Relaxed crystal structures

SrSi2O5 (P-1), relaxed in r2SCAN+rVV10:
{"group": "P-1", "cell": {"a": 6.666, "b": 7.332, "c": 7.776, "alpha": 70.37, "beta": 79.01, "gamma": 85.19}, "sites": [["Sr", "2i", 0.1004, 0.5177, 0.2213], ["Sr", "2i", 0.3021, 0.9531, 0.3275], ["Si", "1a", 0, 0, 0], ["Si", "1h", 0.5, 0.5, 0.5], ["Si", "2i", 0.1716, 0.1774, 0.5975], ["Si", "2i", 0.3112, 0.7451, 0.7861], ["Si", "2i", 0.38, 0.3012, 0.9257], ["O", "2i", 0.0145, 0.854, 0.2251], ["O", "2i", 0.0679, 0.1914, 0.4245], ["O", "2i", 0.1138, 0.8043, 0.9259], ["O", "2i", 0.2319, 0.4938, 0.9066], ["O", "2i", 0.2571, 0.3939, 0.5574], ["O", "2i", 0.256, 0.1037, 0.9781], ["O", "2i", 0.3335, 0.9955, 0.6425], ["O", "2i", 0.3924, 0.6857, 0.5919], ["O", "2i", 0.4452, 0.6504, 0.2628], ["O", "2i", 0.482, 0.2714, 0.1124]]}

MgGe2O5 (P-1), relaxed in r2SCAN+rVV10:
{"group": "P-1", "cell": {"a": 5.063, "b": 5.481, "c": 7.409, "alpha": 60.51, "beta": 67.02, "gamma": 68.18}, "sites": [["Mg", "2i", 0.1361, 0.4729, 0.2595], ["Ge", "1d", 0.5, 0, 0], ["Ge", "1h", 0.5, 0.5, 0.5], ["Ge", "2i", 0.1911, 0.9189, 0.7595], ["O", "2i", 0.0904, 0.1945, 0.0022], ["O", "2i", 0.1865, 0.7376, 0.6219], ["O", "2i", 0.2165, 0.2784, 0.5765], ["O", "2i", 0.3758, 0.7056, 0.2505], ["O", "2i", 0.4897, 0.2062, 0.1505]]}

CaGe2O5 (P-1), relaxed in r2SCAN+rVV10:
{"group": "P-1", "cell": {"a": 5.39, "b": 5.531, "c": 7.576, "alpha": 60.68, "beta": 66.9, "gamma": 72.99}, "sites": [["Ca", "2i", 0.1583, 0.4559, 0.2263], ["Ge", "1d", 0.5, 0, 0], ["Ge", "1h", 0.5, 0.5, 0.5], ["Ge", "2i", 0.1894, 0.94, 0.7396], ["O", "2i", 0.1188, 0.1698, 0.0627], ["O", "2i", 0.2003, 0.2987, 0.5862], ["O", "2i", 0.237, 0.7764, 0.5795], ["O", "2i", 0.4266, 0.8012, 0.8813], ["O", "2i", 0.4327, 0.6832, 0.2445]]}

MgSi2O5 (P-1), relaxed in r2SCAN+rVV10:
{"group": "P-1", "cell": {"a": 4.944, "b": 5.204, "c": 7.133, "alpha": 60.96, "beta": 66.43, "gamma": 72.3}, "sites": [["Mg", "2i", 0.3399, 0.0371, 0.2511], ["Si", "1a", 0, 0, 0], ["Si", "1g", 0, 0.5, 0.5], ["Si", "2i", 0.3107, 0.5795, 0.7477], ["O", "2i", 0.0414, 0.7025, 0.6356], ["O", "2i", 0.0906, 0.8031, 0.2481], ["O", "2i", 0.2873, 0.2273, 0.9131], ["O", "2i", 0.2885, 0.7618, 0.8854], ["O", "2i", 0.3839, 0.337, 0.4576]]}
